Relaxed point defects in Te5Sr6As2Mg2 (R-3m)

Each is one defect in a periodic cell, named by the atoms that it adds and removes. Nearby atoms may have rearranged, and its site needn't be the most stable one. Unless it was free, the lattice is the bulk crystal's, which may come from another functional.

One interstitial Te atom (As14Mg14Sr42Te36, charge -1, atomic moments summing to 0.5 μB), relaxed in r2SCAN+rVV10:
106
Lattice="-9.1901 -7.9588 0 2.2975 -11.9383 0 -4.595 -2.6529 26.8802" pbc="T T T"
Sr -6.88 -14.596 1.959
Sr -2.291 -14.593 1.96
Sr -4.587 -10.615 1.967
Sr 0.005 -10.613 1.96
Sr -6.889 -6.641 1.961
Sr -2.293 -6.637 1.958
Sr 0.009 -2.655 1.961
Te -6.885 -17.251 3.926
Te -4.577 -13.272 3.923
Te 0.015 -13.266 3.913
Te -6.884 -9.297 3.927
Te -2.287 -9.284 3.927
Te -4.594 -5.313 3.913
Te 0.018 -5.32 3.909
Sr -4.586 -15.929 5.913
Sr -6.872 -11.968 5.906
Sr -2.266 -11.933 5.902
Sr -9.177 -7.964 5.914
Sr -4.592 -7.957 5.91
Sr 0.023 -7.967 5.915
Sr -2.281 -3.994 5.874
Te -2.26 -14.597 7.796
Te -9.175 -10.647 7.8
Te -4.573 -10.618 7.828
Te -2.274 -6.637 7.829
Te -6.873 -14.625 7.879
Te 0.032 -10.608 7.877
Te -6.889 -6.639 7.876
Sr -9.168 -13.272 9.821
Sr -4.532 -13.267 9.807
Sr 0.03 -13.303 9.8
Sr -6.893 -9.339 9.812
Sr -2.294 -9.288 9.823
Sr -4.551 -5.285 9.805
Sr -6.854 -17.268 9.97
As -4.352 -15.8 11.603
As -9.189 -8.221 11.601
As -9.28 -15.865 11.688
As -6.844 -11.946 11.696
As -2.298 -11.921 11.7
As -4.579 -7.98 11.683
As -2.265 -4.007 11.693
Mg -6.829 -6.681 12.448
Mg -9.264 -18.645 12.548
Mg -2.197 -14.552 12.452
Mg -9.174 -10.713 12.452
Mg -4.589 -10.614 12.486
Mg -2.344 -6.609 12.487
Mg -6.778 -14.485 12.553
Te -6.892 -17.244 13.427
Mg -4.517 -15.845 14.312
Mg -9.298 -8.065 14.306
Mg -9.251 -15.871 14.411
Mg -2.393 -11.979 14.408
Mg -6.904 -11.838 14.407
Mg -4.545 -7.983 14.37
Mg -2.299 -3.978 14.371
As -2.292 -14.61 15.16
As -9.235 -10.605 15.162
As -4.622 -10.584 15.164
As -6.8 -6.686 15.17
As -2.311 -6.612 15.174
As -9.428 -18.689 15.257
As -6.889 -14.331 15.258
Sr -6.927 -17.221 16.888
Sr -9.187 -13.215 17.045
Sr -6.911 -9.279 17.036
Sr -4.595 -5.303 17.035
Sr -4.619 -13.227 17.055
Sr -11.546 -9.285 17.051
Sr -2.338 -9.309 17.054
Te -9.189 -15.918 18.985
Te -4.627 -15.924 18.982
Te -11.506 -11.934 19.028
Te -4.615 -7.952 19.026
Te -9.208 -7.925 18.979
Te -6.903 -11.907 19.053
Te -2.331 -11.939 19.066
Sr -9.195 -18.564 20.946
Sr -11.487 -14.595 20.948
Sr -6.903 -14.588 20.943
Sr -6.911 -6.625 20.945
Sr -2.322 -14.602 20.958
Sr -9.206 -10.587 20.952
Sr -4.608 -10.599 20.982
Te -11.483 -17.238 22.944
Te -6.901 -17.24 22.932
Te -9.195 -13.261 22.933
Te -4.604 -13.268 22.942
Te -11.497 -9.282 22.934
Te -6.905 -9.273 22.948
Te -4.601 -5.31 22.937
Sr -11.489 -19.899 24.895
Sr -9.189 -15.914 24.899
Sr -4.598 -15.919 24.897
Sr -11.489 -11.938 24.892
Sr -6.897 -11.939 24.894
Sr -9.197 -7.957 24.899
Sr -4.594 -7.956 24.899
Te -9.19 -18.573 26.87
Te -11.482 -14.589 26.87
Te -6.891 -14.59 26.87
Te -9.189 -10.617 26.867
Te -4.593 -10.613 26.865
Te -6.889 -6.632 26.87
Te -4.593 -2.655 26.868

One interstitial As atom (As15Mg14Sr42Te35, charge +1), relaxed in r2SCAN+rVV10:
106
Lattice="-9.1901 -7.9588 0 2.2975 -11.9383 0 -4.595 -2.6529 26.8802" pbc="T T T"
Sr -6.89 -14.599 1.946
Sr -2.301 -14.598 1.945
Sr -0.001 -10.619 1.941
Sr -6.895 -6.649 1.946
Sr -2.309 -6.642 1.946
Sr -0.006 -2.661 1.94
Sr -4.601 -10.628 1.95
Te -6.901 -17.247 3.921
Te -4.608 -13.272 3.929
Te -0.009 -13.256 3.914
Te -6.916 -9.299 3.922
Te -2.315 -9.291 3.922
Te -4.614 -5.299 3.919
Te -0.017 -5.316 3.911
Sr -4.615 -15.924 5.888
Sr -6.934 -11.959 5.871
Sr -2.309 -11.942 5.864
Sr -4.641 -7.95 5.853
Sr -0.02 -7.965 5.863
Sr -9.209 -7.947 5.878
Sr -2.314 -3.944 5.852
Te -4.635 -10.63 7.813
Te -2.338 -6.582 7.778
Te -6.937 -14.631 7.87
Te -2.316 -14.575 7.856
Te -9.211 -10.566 7.875
Te -0.026 -10.602 7.886
Te -6.941 -6.631 7.896
Sr -9.241 -13.221 9.749
Sr -2.395 -9.197 9.66
Sr -4.65 -13.289 9.77
Sr -0.049 -13.245 9.827
Sr -6.846 -9.31 9.783
Sr -4.613 -5.29 9.76
Sr -6.972 -17.269 9.906
As -9.353 -15.715 11.628
As -2.43 -11.957 11.642
As -4.605 -15.957 11.707
As -6.908 -11.97 11.695
As -4.546 -7.975 11.685
As -2.337 -3.926 11.699
As -9.037 -8.115 11.769
Mg -0.689 -10.219 12.44
Mg -6.903 -14.609 12.464
Mg -2.322 -14.621 12.477
Mg -9.189 -10.788 12.532
Mg -4.649 -10.615 12.469
Mg -6.705 -6.641 12.514
Mg -2.361 -6.541 12.454
As -7.459 -18.205 13.337
Mg -9.224 -15.744 14.331
Mg -2.418 -12.044 14.328
Mg -4.566 -15.974 14.375
Mg -6.842 -12.005 14.383
Mg -8.575 -8.322 14.425
Mg -4.459 -8.014 14.38
Mg -2.317 -3.986 14.378
As -9.303 -18.555 15.06
As -6.861 -14.643 15.138
As -2.289 -14.62 15.152
As -9.135 -10.733 15.208
As -4.579 -10.661 15.154
As -6.63 -6.714 15.211
As -2.261 -6.6 15.163
Sr -6.837 -17.328 16.948
Sr -11.437 -9.341 17.031
Sr -9.141 -13.313 17.09
Sr -4.57 -13.32 17.067
Sr -2.291 -9.265 17.062
Sr -4.526 -5.335 17.086
Sr -6.75 -9.361 17.163
Te -2.249 -11.961 18.945
Te -9.148 -7.996 18.949
Te -9.13 -15.987 18.967
Te -4.581 -15.972 18.972
Te -11.437 -11.958 19.01
Te -6.84 -12.002 19.035
Te -4.517 -7.981 19.049
Sr -9.153 -18.614 20.96
Sr -11.423 -14.621 20.991
Sr -6.859 -14.647 20.981
Sr -2.278 -14.621 20.958
Sr -4.543 -10.653 20.992
Sr -9.151 -10.636 20.98
Sr -6.865 -6.662 20.973
Te -11.447 -17.276 22.929
Te -6.872 -17.284 22.928
Te -9.153 -13.29 22.932
Te -4.567 -13.299 22.929
Te -11.466 -9.316 22.915
Te -6.865 -9.315 22.924
Te -4.567 -5.331 22.917
Sr -11.466 -19.923 24.899
Sr -9.171 -15.943 24.906
Sr -4.576 -15.944 24.901
Sr -11.473 -11.96 24.897
Sr -6.872 -11.96 24.901
Sr -9.177 -7.989 24.901
Sr -4.575 -7.977 24.892
Te -9.184 -18.59 26.868
Te -11.481 -14.609 26.861
Te -6.886 -14.604 26.861
Te -13.776 -10.628 26.859
Te -9.182 -10.634 26.862
Te -4.587 -10.622 26.861
Te -6.886 -6.653 26.859

One interstitial As atom (As15Mg14Sr42Te35, charge +3), loosely relaxed in r2SCAN+rVV10:
106
Lattice="-9.1901 -7.9588 0 2.2975 -11.9383 0 -4.595 -2.6529 26.8802" pbc="T T T"
Sr -6.895 -14.608 1.933
Sr -2.296 -14.608 1.934
Sr -4.595 -10.63 1.932
Sr -0.005 -10.632 1.93
Sr -6.885 -6.653 1.934
Sr -2.3 -6.65 1.931
Sr 0 -2.671 1.934
Te -6.891 -17.267 3.912
Te -4.597 -13.283 3.916
Te 0.005 -13.282 3.919
Te -6.893 -9.301 3.918
Te -2.297 -9.304 3.916
Te -4.59 -5.318 3.922
Te -0.006 -5.323 3.916
Sr -4.6 -15.941 5.821
Sr -2.294 -11.955 5.817
Sr -6.904 -11.948 5.819
Sr -9.186 -7.972 5.832
Sr -4.595 -7.971 5.822
Sr 0 -7.984 5.817
Sr -2.294 -3.986 5.826
Te -6.904 -14.593 7.824
Te -2.316 -14.61 7.831
Te -4.598 -10.638 7.821
Te -2.277 -6.641 7.824
Te -9.194 -10.591 7.89
Te 0.008 -10.639 7.864
Te -6.891 -6.651 7.872
Sr -6.894 -17.21 9.703
Sr -9.187 -13.267 9.718
Sr -4.616 -13.284 9.713
Sr -0.072 -13.305 9.713
Sr -6.834 -9.326 9.71
Sr -2.319 -9.296 9.678
Sr -4.551 -5.314 9.686
As -9.188 -15.946 11.704
As -4.595 -15.948 11.71
As -6.898 -11.952 11.692
As -2.365 -11.993 11.665
As -4.535 -8.001 11.652
As -2.288 -3.989 11.69
As -9.193 -7.791 11.849
Mg -6.659 -6.633 12.348
Mg -9.435 -18.571 12.36
Mg -4.622 -10.648 12.436
Mg -2.306 -6.627 12.449
Mg -6.898 -14.584 12.46
Mg -2.262 -14.633 12.461
Mg -9.19 -10.834 12.533
As -6.884 -17.689 13.541
Mg -2.414 -12.039 14.303
Mg -4.494 -8.065 14.297
Mg -9.24 -15.803 14.377
Mg -4.543 -15.798 14.379
Mg -6.839 -11.993 14.369
Mg -2.332 -4.032 14.374
Mg -9.177 -8.335 14.508
As -8.988 -18.521 15.039
As -7.063 -6.601 15.045
As -6.881 -14.627 15.148
As -4.579 -10.635 15.138
As -2.354 -6.65 15.146
As -2.266 -14.591 15.156
As -9.184 -10.793 15.194
Sr -9.192 -13.32 17.145
Sr -4.574 -13.272 17.129
Sr -6.882 -9.393 17.144
Sr -2.332 -9.255 17.12
Sr -4.575 -5.277 17.126
Sr -6.885 -17.215 17.182
Sr -11.484 -9.376 17.151
Te -9.207 -15.957 19.019
Te -4.58 -15.923 19.011
Te -11.482 -11.975 19.025
Te -6.89 -11.988 19.017
Te -2.267 -11.932 18.963
Te -9.179 -7.99 18.963
Te -4.625 -7.956 18.966
Sr -9.179 -18.602 21.027
Sr -11.494 -14.617 21.04
Sr -6.895 -14.619 21.041
Sr -2.289 -14.598 21.031
Sr -9.183 -10.634 21.033
Sr -4.587 -10.63 21.015
Sr -6.898 -6.646 21.027
Te -11.486 -17.27 22.931
Te -6.894 -17.27 22.936
Te -9.189 -13.285 22.935
Te -4.591 -13.275 22.929
Te -11.48 -9.305 22.935
Te -6.884 -9.307 22.925
Te -4.597 -5.317 22.934
Sr -11.484 -19.918 24.921
Sr -9.191 -15.938 24.921
Sr -4.598 -15.934 24.92
Sr -11.483 -11.958 24.922
Sr -6.893 -11.958 24.919
Sr -9.183 -7.981 24.924
Sr -4.595 -7.976 24.918
Te -9.191 -18.59 26.868
Te -11.489 -14.611 26.863
Te -6.894 -14.611 26.861
Te -9.187 -10.631 26.864
Te -4.594 -10.631 26.861
Te -6.89 -6.649 26.864
Te -4.594 -2.672 26.865

One interstitial As atom (As15Mg14Sr42Te35, charge -1), loosely relaxed in r2SCAN+rVV10:
106
Lattice="-9.1901 -7.9588 0 2.2975 -11.9383 0 -4.595 -2.6529 26.8802" pbc="T T T"
Te -4.597 -7.963 -0.002
Sr -6.881 -14.599 1.972
Sr -2.285 -14.596 1.961
Sr -4.578 -10.618 1.966
Sr 0.027 -10.615 1.963
Sr -6.88 -6.629 1.971
Sr -2.283 -6.637 1.964
Sr 0.02 -2.665 1.956
Te -6.863 -17.244 3.937
Te -4.568 -13.272 3.913
Te 0.043 -13.282 3.897
Te -6.869 -9.283 3.903
Te -2.257 -9.304 3.904
Te -4.563 -5.302 3.915
Te 0.018 -5.312 3.911
Sr -4.531 -15.898 5.922
Sr -2.214 -11.982 5.872
Sr -6.872 -11.922 5.877
Sr -9.15 -7.972 5.909
Sr -4.531 -7.977 5.864
Sr 0.024 -7.956 5.899
Sr -2.264 -3.976 5.919
Te -6.874 -14.532 7.814
Te -4.461 -10.675 7.763
Te -9.16 -10.618 7.831
Te 0.032 -10.613 7.842
Te -6.79 -6.658 7.796
Te -2.272 -6.629 7.834
Te -2.21 -14.562 7.898
Sr -6.788 -17.207 9.646
Sr -6.668 -9.409 9.677
Sr -2.276 -9.243 9.827
Sr -4.565 -13.292 9.857
Sr -9.202 -13.243 9.853
Sr -4.56 -5.289 9.854
Sr 0.153 -13.133 10.01
As -8.667 -8.536 11.542
As -4.508 -15.911 11.686
As -6.87 -12.047 11.72
As -4.534 -7.96 11.718
As -2.339 -3.925 11.745
As -9.34 -15.733 11.767
As -2.427 -11.914 11.756
As -7.355 -18.361 12.234
Mg -6.898 -14.695 12.482
Mg -2.315 -14.572 12.511
Mg -4.671 -10.602 12.526
Mg -6.887 -6.697 12.464
Mg -2.356 -6.548 12.534
Mg -9.156 -10.838 12.579
Mg -0.593 -10.334 12.71
Mg -9.319 -7.923 14.313
Mg -4.623 -15.986 14.351
Mg -9.259 -15.837 14.442
Mg -6.911 -11.995 14.398
Mg -4.623 -7.955 14.39
Mg -2.362 -3.955 14.424
Mg -2.445 -11.982 14.481
As -6.923 -14.625 15.185
As -2.371 -14.608 15.206
As -9.259 -10.626 15.218
As -4.691 -10.618 15.209
As -6.906 -6.662 15.178
As -2.371 -6.601 15.228
As -9.418 -18.559 15.341
Sr -6.963 -17.271 17.02
Sr -6.964 -9.268 17.022
Sr -9.249 -13.253 17.063
Sr -4.665 -13.293 17.069
Sr -11.566 -9.269 17.065
Sr -2.404 -9.268 17.099
Sr -4.661 -5.318 17.059
Te -9.233 -15.914 19.038
Te -4.657 -15.936 19.035
Te -11.542 -11.934 19.044
Te -6.941 -11.929 19.03
Te -9.243 -7.957 19.038
Te -2.372 -11.946 19.063
Te -4.669 -7.955 19.071
Sr -9.236 -18.567 20.97
Sr -11.527 -14.59 20.976
Sr -6.933 -14.587 20.974
Sr -2.346 -14.599 20.98
Sr -9.232 -10.611 20.969
Sr -4.644 -10.612 20.988
Sr -6.946 -6.633 20.987
Te -11.514 -9.282 22.95
Te -11.516 -17.242 22.956
Te -6.928 -17.245 22.957
Te -9.216 -13.259 22.954
Te -4.624 -13.267 22.96
Te -6.93 -9.289 22.961
Te -4.624 -5.309 22.957
Sr -11.501 -19.898 24.908
Sr -9.204 -15.917 24.91
Sr -4.61 -15.918 24.91
Sr -11.501 -11.939 24.907
Sr -6.907 -11.94 24.912
Sr -9.209 -7.96 24.913
Sr -4.61 -7.962 24.909
Te -9.194 -18.572 26.877
Te -11.484 -14.597 26.875
Te -6.891 -14.591 26.877
Te -13.779 -10.615 26.874
Te -4.595 -10.614 26.873
Te -6.893 -6.634 26.872

One interstitial As atom (As15Mg14Sr42Te35, charge -3), relaxed in r2SCAN+rVV10:
106
Lattice="-9.1901 -7.9588 0 2.2975 -11.9383 0 -4.595 -2.6529 26.8802" pbc="T T T"
Te -4.594 -15.92 -0.002
Te -6.888 -11.936 -0.001
Te -2.297 -11.938 0
Te -4.595 -7.963 -0.001
Te -2.298 -3.982 -0.001
Sr -6.882 -14.595 1.979
Sr -2.296 -14.591 1.979
Sr -4.59 -10.615 1.988
Sr 0.002 -10.609 1.979
Sr -6.895 -6.639 1.979
Sr -2.298 -6.636 1.979
Sr 0.003 -2.655 1.979
Te -6.891 -17.247 3.929
Te -4.585 -13.272 3.928
Te 0.008 -13.262 3.914
Te -6.892 -9.295 3.928
Te -2.293 -9.282 3.931
Te -4.603 -5.307 3.912
Te 0.008 -5.319 3.91
Sr -6.885 -11.969 5.942
Sr -2.275 -11.929 5.939
Sr -4.612 -7.951 5.941
Sr -2.294 -3.986 5.903
Sr -4.597 -15.929 5.955
Sr -9.189 -7.955 5.954
Sr 0.014 -7.962 5.955
Te -2.272 -14.593 7.803
Te -9.192 -10.638 7.809
Te -4.593 -10.617 7.837
Te -2.307 -6.618 7.802
Te -6.881 -14.62 7.888
Te 0.017 -10.599 7.883
Te -6.913 -6.634 7.885
Sr -9.203 -13.274 9.872
Sr -4.548 -13.269 9.881
Sr 0.008 -13.282 9.868
Sr -6.907 -9.324 9.889
Sr -2.317 -9.252 9.878
Sr -4.584 -5.298 9.871
Sr -6.889 -17.251 10.115
As -9.4 -15.797 11.595
As -4.374 -15.806 11.603
As -9.201 -8.203 11.594
As -6.856 -11.989 11.717
As -2.27 -11.89 11.718
As -4.65 -7.962 11.717
As -2.294 -3.98 11.702
Mg -2.241 -14.55 12.473
Mg -9.182 -10.678 12.473
Mg -4.592 -10.613 12.504
Mg -2.363 -6.613 12.471
Mg -9.14 -18.511 12.575
Mg -6.858 -14.675 12.579
Mg -6.971 -6.612 12.58
As -6.891 -17.246 13.441
Mg -4.64 -15.98 14.304
Mg -9.108 -15.938 14.295
Mg -9.214 -7.879 14.298
Mg -2.35 -11.982 14.406
Mg -6.896 -11.874 14.403
Mg -4.525 -7.981 14.405
Mg -2.296 -3.981 14.372
As -2.32 -14.643 15.16
As -9.222 -10.563 15.158
As -4.594 -10.613 15.173
As -2.238 -6.63 15.159
As -9.408 -18.684 15.275
As -6.876 -14.348 15.282
As -6.677 -6.755 15.281
Sr -6.892 -17.24 16.76
Sr -9.171 -13.228 16.985
Sr -4.599 -13.249 17.006
Sr -11.53 -9.282 16.994
Sr -6.875 -9.277 17.003
Sr -2.305 -9.296 17.004
Sr -4.573 -5.341 16.998
Te -9.166 -15.92 18.991
Te -4.612 -15.932 18.993
Te -11.483 -11.932 19.038
Te -9.198 -7.931 18.987
Te -6.885 -11.915 19.069
Te -2.32 -11.941 19.072
Te -4.58 -7.976 19.073
Sr -9.184 -18.561 20.921
Sr -11.467 -14.601 20.933
Sr -6.89 -14.599 20.922
Sr -2.316 -14.603 20.936
Sr -9.192 -10.582 20.934
Sr -6.903 -6.63 20.92
Sr -4.594 -10.609 20.973
Te -6.893 -17.247 22.95
Te -9.183 -13.263 22.944
Te -11.492 -9.279 22.945
Te -4.595 -5.31 22.945
Te -11.476 -17.241 22.965
Te -4.599 -13.272 22.963
Te -6.897 -9.273 22.964
Sr -11.484 -19.901 24.895
Sr -9.185 -15.915 24.899
Sr -4.595 -15.923 24.897
Sr -11.486 -11.936 24.888
Sr -6.894 -11.938 24.897
Sr -9.197 -7.96 24.898
Sr -4.592 -7.955 24.897
Te -4.592 -10.61 26.875
Te -4.595 -2.656 26.875

One interstitial As atom (As15Mg14Sr42Te35, charge +2, atomic moments summing to 0.5 μB), loosely relaxed in r2SCAN+rVV10:
106
Lattice="-9.1901 -7.9588 0 2.2975 -11.9383 0 -4.595 -2.6529 26.8802" pbc="T T T"
Sr -6.889 -14.608 1.936
Sr -2.297 -14.602 1.937
Sr -4.591 -10.627 1.937
Sr 0.006 -10.624 1.93
Sr -6.886 -6.644 1.935
Sr -2.293 -6.642 1.933
Sr 0.007 -2.663 1.931
Te -6.88 -17.262 3.913
Te -4.59 -13.27 3.916
Te 0.019 -13.275 3.914
Te -6.882 -9.296 3.919
Te -2.288 -9.29 3.909
Te -4.581 -5.31 3.921
Te 0.009 -5.309 3.915
Sr -4.59 -15.926 5.839
Sr -6.887 -11.939 5.847
Sr -2.279 -11.934 5.823
Sr -9.165 -7.96 5.849
Sr -4.581 -7.96 5.84
Sr 0.025 -7.97 5.828
Sr -2.273 -3.977 5.839
Te -6.879 -14.586 7.841
Te -2.283 -14.578 7.813
Te -4.569 -10.617 7.829
Te -2.252 -6.641 7.817
Te -9.179 -10.579 7.899
Te 0.038 -10.62 7.854
Te -6.867 -6.633 7.887
Sr -4.575 -13.259 9.741
Sr -6.816 -9.315 9.749
Sr -2.267 -9.297 9.731
Sr -4.501 -5.272 9.696
Sr -6.873 -17.205 9.758
Sr -9.167 -13.265 9.757
Sr -0.051 -13.266 9.751
As -4.492 -8.001 11.646
As -9.168 -15.95 11.709
As -4.486 -15.866 11.652
As -6.887 -11.952 11.694
As -2.327 -11.956 11.689
As -2.256 -3.967 11.694
As -9.166 -7.849 11.826
Mg -6.542 -6.554 12.304
Mg -9.373 -18.564 12.495
Mg -6.884 -14.602 12.465
Mg -2.225 -14.572 12.469
Mg -9.165 -10.766 12.54
Mg -4.605 -10.666 12.464
Mg -2.255 -6.626 12.468
As -6.592 -17.786 13.445
Mg -4.522 -15.794 14.348
Mg -4.499 -8.066 14.301
Mg -9.212 -15.946 14.385
Mg -6.874 -11.989 14.373
Mg -2.378 -11.991 14.385
Mg -2.332 -4.03 14.38
Mg -9.461 -8.255 14.527
As -7.001 -6.621 15.031
As -6.887 -14.642 15.137
As -4.641 -10.643 15.146
As -2.334 -6.67 15.145
As -9.313 -18.644 15.189
As -2.286 -14.608 15.161
As -9.222 -10.747 15.198
Sr -6.95 -17.263 17.087
Sr -9.214 -13.334 17.098
Sr -4.614 -13.292 17.104
Sr -6.93 -9.393 17.092
Sr -2.349 -9.322 17.097
Sr -4.585 -5.292 17.09
Sr -11.577 -9.345 17.154
Te -9.225 -15.966 19.007
Te -4.624 -15.96 18.979
Te -11.501 -11.991 19.015
Te -6.921 -11.993 19.007
Te -2.343 -11.962 19.028
Te -9.213 -7.995 18.964
Te -4.656 -7.973 18.955
Sr -9.206 -18.609 21.001
Sr -11.514 -14.635 21.003
Sr -6.911 -14.633 20.999
Sr -2.323 -14.626 21.007
Sr -9.204 -10.642 21
Sr -4.624 -10.636 20.999
Sr -6.921 -6.659 20.994
Te -11.507 -17.277 22.93
Te -6.91 -17.274 22.924
Te -9.201 -13.296 22.925
Te -4.614 -13.288 22.928
Te -11.498 -9.315 22.926
Te -6.907 -9.312 22.927
Te -4.611 -5.336 22.925
Sr -11.492 -19.923 24.911
Sr -9.198 -15.946 24.909
Sr -4.601 -15.941 24.908
Sr -11.496 -11.962 24.906
Sr -6.901 -11.961 24.909
Sr -9.197 -7.979 24.913
Sr -4.605 -7.978 24.91
Te -9.193 -18.587 26.865
Te -11.487 -14.611 26.86
Te -6.896 -14.61 26.86
Te -9.19 -10.632 26.861
Te -4.598 -10.627 26.858
Te -6.893 -6.647 26.866
Te -4.592 -2.672 26.86

One interstitial As atom (As15Mg14Sr42Te35, charge -2, atomic moments summing to 0.5 μB), relaxed in r2SCAN+rVV10:
106
Lattice="-9.1901 -7.9588 0 2.2975 -11.9383 0 -4.595 -2.6529 26.8802" pbc="T T T"
Te -4.594 -15.919 0
Te -6.886 -11.937 0
Te -2.296 -11.936 0.001
Te -4.594 -7.963 -0.001
Te -2.296 -3.98 0.001
Sr -6.883 -14.597 1.978
Sr -2.293 -14.593 1.977
Sr -4.589 -10.613 1.986
Sr 0.006 -10.609 1.978
Sr -6.892 -6.639 1.979
Sr -2.292 -6.635 1.976
Sr 0.008 -2.656 1.979
Te -6.886 -17.249 3.936
Te -4.579 -13.271 3.935
Te 0.014 -13.265 3.926
Te -6.887 -9.293 3.943
Te -2.291 -9.281 3.939
Te -4.593 -5.312 3.929
Te 0.016 -5.318 3.925
Sr -4.593 -15.932 5.943
Sr -6.872 -11.967 5.937
Sr -2.267 -11.927 5.931
Sr -9.18 -7.957 5.947
Sr -4.596 -7.955 5.941
Sr 0.025 -7.968 5.944
Sr -2.282 -3.991 5.902
Te -2.263 -14.595 7.808
Te -9.178 -10.646 7.82
Te -2.278 -6.631 7.842
Te -6.873 -14.622 7.896
Te -4.574 -10.614 7.854
Te 0.032 -10.603 7.894
Te -6.894 -6.638 7.893
Sr 0.021 -13.293 9.847
Sr -9.165 -13.28 9.87
Sr -4.536 -13.265 9.856
Sr -6.893 -9.333 9.863
Sr -2.283 -9.28 9.876
Sr -4.562 -5.293 9.853
Sr -6.857 -17.264 10.053
As -4.369 -15.802 11.599
As -9.19 -8.207 11.601
As -9.265 -15.868 11.689
As -6.845 -11.979 11.719
As -2.265 -11.901 11.722
As -4.61 -7.964 11.703
As -2.27 -4.008 11.704
Mg -2.224 -14.557 12.468
Mg -9.173 -10.692 12.467
Mg -4.586 -10.612 12.499
Mg -6.947 -6.611 12.485
Mg -2.322 -6.63 12.499
Mg -9.145 -18.577 12.582
Mg -6.804 -14.61 12.579
As -6.89 -17.245 13.44
Mg -4.636 -15.912 14.295
Mg -9.274 -7.942 14.297
Mg -9.132 -15.941 14.391
Mg -2.368 -11.975 14.409
Mg -6.906 -11.859 14.409
Mg -4.567 -7.963 14.375
Mg -2.303 -3.981 14.376
As -2.326 -14.631 15.154
As -9.235 -10.572 15.157
As -4.619 -10.585 15.171
As -6.814 -6.684 15.187
As -2.279 -6.629 15.171
As -9.412 -18.688 15.276
As -6.889 -14.344 15.275
Sr -6.925 -17.226 16.823
Sr -9.187 -13.221 17.013
Sr -4.612 -13.237 17.027
Sr -11.543 -9.286 17.02
Sr -6.914 -9.271 17.005
Sr -2.326 -9.301 17.023
Sr -4.605 -5.313 17
Te -9.185 -15.918 18.986
Te -4.624 -15.927 18.983
Te -11.507 -11.938 19.023
Te -4.61 -7.96 19.031
Te -9.207 -7.927 18.98
Te -6.899 -11.906 19.052
Te -2.329 -11.939 19.067
Sr -9.189 -18.56 20.933
Sr -11.482 -14.599 20.936
Sr -6.9 -14.594 20.929
Sr -2.321 -14.605 20.946
Sr -9.207 -10.586 20.939
Sr -6.913 -6.625 20.932
Sr -4.605 -10.602 20.972
Te -6.897 -17.241 22.939
Te -9.192 -13.262 22.935
Te -4.604 -13.27 22.948
Te -11.497 -9.281 22.938
Te -4.598 -5.315 22.939
Te -11.484 -17.241 22.951
Te -6.902 -9.275 22.95
Sr -11.486 -19.901 24.897
Sr -9.186 -15.916 24.899
Sr -4.597 -15.924 24.897
Sr -11.488 -11.938 24.89
Sr -6.897 -11.939 24.896
Sr -9.196 -7.956 24.899
Sr -4.595 -7.956 24.901
Te -4.593 -10.613 26.873
Te -4.594 -2.657 26.876
